Relaxed point defects in K28OH26 (R3m)

Each is one defect in a periodic cell, named by the atoms that it adds and removes. Nearby atoms may have rearranged, and its site needn't be the most stable one. Unless it was free, the lattice is the bulk crystal's, which may come from another functional.

One K vacancy (H52K55O2, net moment 1 μB), relaxed in r2SCAN+rVV10:
109
Lattice="12.0181 0 0 -6.009 10.408 0 24.0362 -13.8773 19.6782" pbc="T T T"
H 3.964 0.024 0.032
H 8.02 0.021 0.029
O 12 0.01 0.016
H 2.001 3.478 0.032
H 5.998 3.476 0.026
H 10.001 3.452 0.029
H 3.997 6.936 0.032
H 7.971 6.963 0.032
K 10.058 -1.126 1.645
K 13.905 -1.089 1.624
K 12.013 2.26 1.645
K 5.985 -1.135 1.661
K 3.987 2.325 1.667
K 8.002 2.319 1.668
K 1.992 5.788 1.663
K 5.989 5.793 1.667
K 9.984 5.793 1.661
H 7.987 -2.304 3.267
H 12 -2.314 3.291
H 15.99 -2.293 3.254
H 5.992 1.173 3.281
H 9.989 1.172 3.293
H 14.013 1.173 3.291
H -0.021 4.643 3.267
H 3.994 4.633 3.287
H 7.989 4.632 3.281
K 5.987 -3.456 4.902
K 9.988 -3.474 4.925
K 4 0.013 4.919
K 7.978 0.012 4.923
K 11.998 0.011 4.86
K 1.994 3.495 4.925
K 5.991 3.479 4.94
K 9.987 3.493 4.923
K 7.998 6.937 4.919
H 5.989 -1.145 6.535
H 10.014 -1.136 6.507
H 13.985 -1.136 6.507
H 12 2.304 6.507
H 1.983 5.794 6.537
H 9.995 5.794 6.535
H 11.999 -4.608 6.571
H 8 2.32 6.571
H 15.999 2.32 6.571
K 7.982 -2.309 8.146
K 12 -2.255 8.08
K 16.017 -2.308 8.146
K 10.038 1.143 8.081
K 13.962 1.143 8.08
K 12 4.65 8.146
K 13.875 -5.845 8.305
K 22.143 -5.846 8.306
K 18.009 1.314 8.305
H 18.01 -3.459 9.844
H 9.956 -3.379 9.772
H 14.046 -3.379 9.772
H 8.043 -0.066 9.771
H 15.958 -0.066 9.772
H 12.001 0.01 9.821
H 10.088 3.475 9.771
H 13.913 3.475 9.772
O 24.019 -6.928 10.017
K 12.001 -4.331 11.089
K 8.241 2.181 11.089
K 15.761 2.18 11.089
K 16.019 -4.609 11.45
K 20.001 -4.609 11.45
K 18.01 -1.16 11.45
K 18.01 -8.07 11.46
K 14.019 -1.155 11.46
K 22.003 -1.155 11.46
K 24.019 -6.929 12.465
H 18.011 -5.775 13.113
H 12.004 -2.314 13.078
H 16.007 -2.303 13.113
H 20.016 -2.302 13.113
H 9.991 1.17 13.076
H 14.015 1.17 13.078
H 14.08 -5.731 13.209
H 21.942 -5.729 13.21
H 18.012 1.08 13.209
K 22.004 -10.416 14.783
K 26.042 -10.412 14.777
K 30.033 -10.401 14.752
K 19.993 -6.937 14.779
K 28.047 -6.939 14.777
K 18.013 -3.461 14.765
K 22.013 -3.438 14.779
K 26.031 -3.44 14.783
K 24.019 -6.929 15.443
H 32.039 -11.559 16.413
H 24.021 -11.545 16.415
H 28.04 -11.549 16.4
H 30.031 -8.101 16.4
H 20.021 -4.621 16.413
H 28.018 -4.622 16.415
H 21.98 -8.106 16.513
H 26.06 -8.107 16.508
H 24.02 -4.574 16.513
K 34.127 -12.765 18.117
K 25.971 -12.726 18.096
K 30.036 -12.694 18.079
K 28.044 -9.253 18.079
K 32.021 -9.257 18.079
K 30.016 -5.721 18.096
K 24.023 -9.331 18.163
K 21.933 -5.724 18.16
K 26.102 -5.731 18.163
H 24.013 -6.925 19.636
